Relaxed surfaces of LaCCl (C2/m)

Miller indices refer to the conventional cell with roughly a = 7.3 Å, b = 4.0 Å, c = 9.4 Å, beta = 94.8°. A slab's termination, or an adsorbate's site, needn't be the most stable one. Unless it was free, the lattice is the bulk crystal's, which may come from another functional.

A (001) slab (4 C, 4 Cl and 4 La atoms), relaxed in r2SCAN+rVV10:
12
Lattice="4.0415 0 0 -2.0208 3.6647 0 0 0 31.5638" pbc="T T F"
Cl 0 1.564 7.798
La 2.021 2.731 9.528
C 2.021 0.553 10.744
C 0 3.109 11.463
La 0 0.931 12.679
Cl 2.021 2.101 14.398
Cl 0 0.773 17.166
La 2.021 1.944 18.884
C 0 3.43 20.101
C 0 2.322 20.82
La 0 0.144 22.036
Cl 2.021 1.31 23.766

A (10-1) slab (10 C, 10 Cl and 10 La atoms), relaxed in r2SCAN+rVV10:
30
Lattice="4.0415 0 0 0 11.4018 0 0 0 28.9685" pbc="T T F"
Cl 3.629 1.833 8.007
Cl 0.294 5.571 8.23
La 2.314 7.697 8.565
C 0.437 9.321 8.906
C 3.522 10.119 9.255
La 1.628 0.351 9.375
C 2.076 7.189 10.877
Cl 2.018 3.136 11.182
La 0.049 5.399 11.272
La 3.994 8.876 11.754
Cl 1.922 10.997 12.088
C 1.984 7.099 12.232
C 4.016 5.036 13.836
Cl 3.996 1.178 14.299
La 1.977 3.223 14.349
La 1.977 6.927 14.624
Cl 3.996 8.972 14.674
C 4.016 5.114 15.137
C 1.984 3.052 16.742
Cl 1.922 10.555 16.885
La 3.994 1.274 17.219
La 0.049 4.751 17.702
Cl 2.018 7.014 17.792
C 2.076 2.961 18.096
La 1.628 9.799 19.598
C 3.522 0.031 19.718
C 0.437 0.829 20.067
La 2.314 2.454 20.409
Cl 0.294 4.579 20.744
Cl 3.629 8.317 20.967

A (112) slab (10 C, 10 Cl and 10 La atoms), relaxed in r2SCAN+rVV10:
30
Lattice="4.1849 0 0 -0.9737 11.9536 0 0 0 26.8657" pbc="T T F"
Cl 0.209 9.239 6.831
Cl 1.061 1.561 7.78
La 2.332 7.589 7.921
C 1.116 5.202 8.084
C 0.109 6.038 8.107
La 3.066 3.643 8.169
Cl 2.313 11.21 10.452
La 1.097 1.368 10.738
C 3.395 2.975 10.734
Cl 2.495 7.616 10.712
C 2.422 3.886 10.82
La 0.521 5.454 10.849
Cl 0.392 8.908 13.153
C 1.467 0.662 13.395
La 2.4 11.023 13.399
C 0.485 1.547 13.471
La 2.763 3.139 13.467
Cl 0.586 5.255 13.713
La 0.457 8.709 16.017
C 2.74 10.276 16.046
La 0.855 0.841 16.128
C 1.767 11.187 16.132
Cl 2.668 6.546 16.153
Cl 2.85 2.953 16.414
La 2.097 10.519 18.696
C 0.869 8.124 18.759
C -0.138 8.96 18.782
La 2.831 6.573 18.945
Cl 0.891 0.647 19.085
Cl 0.769 4.924 20.035

A (110) slab (10 C, 10 Cl and 10 La atoms), relaxed in r2SCAN+rVV10:
30
Lattice="4.1849 0 0 -0.6919 9.348 0 0 0 34.56" pbc="T T F"
Cl 2.726 2.065 7.167
La 0.666 1.21 8.955
C 2.629 0.145 10.066
C 2.948 8.823 10.569
Cl 0.8 3.114 11.033
La 0.715 7.654 11.576
La 3.042 1.441 12.54
Cl 2.886 5.806 12.601
C 0.764 0.195 13.482
C 1.042 8.774 13.981
Cl 3.095 3.054 14.92
La 2.933 7.524 15.011
La 1.094 1.256 16.029
Cl 0.939 5.748 16.123
C 3.001 0.006 17.03
C 3.289 8.619 17.53
Cl 1.166 2.878 18.437
La 1.011 7.37 18.531
La 3.357 1.102 19.549
Cl 3.195 5.572 19.64
C 0.371 9.2 20.579
C 1.341 8.431 21.078
Cl 3.404 2.82 21.959
La 3.248 7.185 22.02
La 1.39 0.972 22.984
Cl 1.305 5.511 23.527
C 2.65 9.151 23.991
C -0.524 8.481 24.494
La 1.439 7.416 25.605
Cl 3.564 6.56 27.393

A (111) slab (10 C, 10 Cl and 10 La atoms), relaxed in r2SCAN+rVV10:
30
Lattice="4.1849 0 0 1.2596 10.1297 0 0 0 30.7997" pbc="T T F"
Cl 4.676 4.097 6.985
La 2.616 2.652 8.361
C 0.393 1.2 8.909
C 1.399 0.382 9.104
La 4.607 9.034 9.596
Cl 2.602 6.909 9.808
Cl 2.772 3.445 11.042
La 0.801 1.368 11.699
C 3.964 9.98 12.085
C 4.937 9.08 12.252
La 2.645 7.548 12.726
Cl 4.835 5.474 13.124
Cl 0.861 1.974 14.489
La 4.298 10.026 14.833
C 2.026 8.505 15.303
C 3.009 7.645 15.496
La 4.921 6.123 15.967
Cl 2.914 4.046 16.31
Cl 3.125 0.546 17.675
La 2.39 8.602 18.074
C 4.283 7.069 18.548
C 1.071 6.17 18.715
La 2.974 4.652 19.101
Cl 1.003 2.575 19.758
Cl 2.433 9.241 20.992
La 4.613 7.116 21.204
C 2.376 5.639 21.695
C 3.382 4.82 21.891
La 1.159 3.368 22.438
Cl 3.284 1.924 23.814

A (11-1) slab (10 C, 10 Cl and 10 La atoms), relaxed in r2SCAN+rVV10:
30
Lattice="4.1849 0 0 1.5415 9.8595 0 0 0 35.9417" pbc="T T F"
Cl 0.775 2.306 7.697
La 2.899 2.304 9.665
Cl 3.029 4.842 10.939
C 0.676 1.712 11.093
C 1.686 1.264 11.8
La 1.072 3.8 12.908
La 3.636 0.554 13.182
C 2.981 3.022 14.252
Cl 1.127 6.258 14.413
Cl 3.164 9.154 14.835
C 3.958 2.51 15.001
La 3.332 4.989 16.199
La 1.669 1.755 16.425
C 1.051 4.211 17.595
Cl 3.41 7.396 17.824
Cl 3.854 0.538 18.117
C 2.028 3.724 18.347
La 1.41 6.18 19.517
La 3.932 2.946 19.743
C 3.306 5.424 20.94
Cl 1.457 8.639 21.106
Cl 1.952 1.676 21.528
C 4.282 4.913 21.69
La 3.628 7.381 22.759
La 2.007 4.134 23.033
C 1.393 6.67 24.142
C 2.403 6.222 24.848
Cl 4.235 3.092 25.002
La 4.365 5.631 26.277
Cl 2.303 5.629 28.245

A (11-2) slab (10 C, 10 Cl and 10 La atoms), relaxed in r2SCAN+rVV10:
30
Lattice="4.1849 0 0 -0.4101 11.4929 0 0 0 35.0838" pbc="T T F"
Cl 3.009 4.545 8.266
La 0.947 5.184 10.123
Cl 1.077 7.969 10.622
C 2.911 5.059 11.668
C 3.92 4.832 12.472
La 3.309 7.582 12.804
Cl 3.37 10.397 13.513
La 1.686 4.55 14.002
C 1.029 7.215 14.323
C 2.001 6.945 15.197
La 1.372 9.664 15.553
Cl 3.853 3.871 15.937
Cl 1.849 1.007 16.224
La 3.893 6.672 16.783
C 3.278 9.379 17.113
C 0.083 9.181 17.971
La 4.062 0.395 18.301
Cl 1.922 6.06 18.86
Cl -0.082 3.196 19.147
La 1.989 8.896 19.531
C 1.77 0.122 19.887
C 2.332 11.345 20.761
La 2.085 2.517 21.082
Cl -0.009 8.163 21.571
La 0.052 10.978 22.28
C 4.035 2.235 22.612
C 0.86 2.008 23.416
Cl 2.284 10.591 24.462
La 2.824 1.883 24.961
Cl 0.761 2.522 26.818

A (117) slab (18 C, 18 Cl and 18 La atoms), relaxed in r2SCAN+rVV10 with the first 24 atoms held:
54
Lattice="4.1849 0 0 0.4141 26.8336 0 0 0 29.91" pbc="T T F"
Cl 4.298 15.027 12.748
La 4.065 20.072 12.707
C 3.138 25.551 12.735
La 0.816 0.126 13.507
Cl 0.583 5.171 13.467
C 2.157 21.481 13.479
La 2.113 16.754 13.939
Cl 2.346 11.709 13.98
C 1.187 22.233 13.967
Cl 2.817 1.853 14.699
C 4.39 18.163 14.711
La 3.463 23.642 14.739
Cl 0.395 8.391 15.211
La 4.347 13.436 15.171
C 3.42 18.915 15.199
C 2.439 14.845 15.943
Cl 1.279 25.369 15.93
La 1.512 20.324 15.971
Cl 2.628 5.073 16.443
La 2.395 10.119 16.403
C 1.468 15.597 16.431
C 0.487 11.527 17.175
La 3.745 17.006 17.202
Cl 3.513 22.051 17.162
Cl 3.336 1.553 7.776
Cl 1.781 24.982 9.019
La 1.15 3.186 9.135
C 3.394 4.585 9.851
La 3.778 26.714 10.233
C 2.394 5.284 10.326
Cl 4.023 21.659 10.272
C 1.467 1.279 10.997
La 0.433 6.663 11.07
Cl 2.493 8.613 11.288
C 0.489 2.025 11.515
Cl 2.071 18.335 11.5
La 1.837 23.403 11.47
C 4.109 24.805 12.239
La 2.771 3.361 12.316
La 0.44 6.884 17.594
C 3.701 12.273 17.671
C 2.722 8.219 18.395
La 1.788 13.675 18.44
Cl 1.554 18.743 18.41
Cl 0.718 1.631 18.622
La 2.778 3.581 18.84
C 1.744 8.965 18.913
C 0.818 4.96 19.584
Cl 3.787 15.42 19.638
La 4.032 10.364 19.677
C 4.002 5.66 20.059
La 2.061 7.059 20.775
Cl 1.844 12.096 20.891
Cl 4.06 8.691 22.134
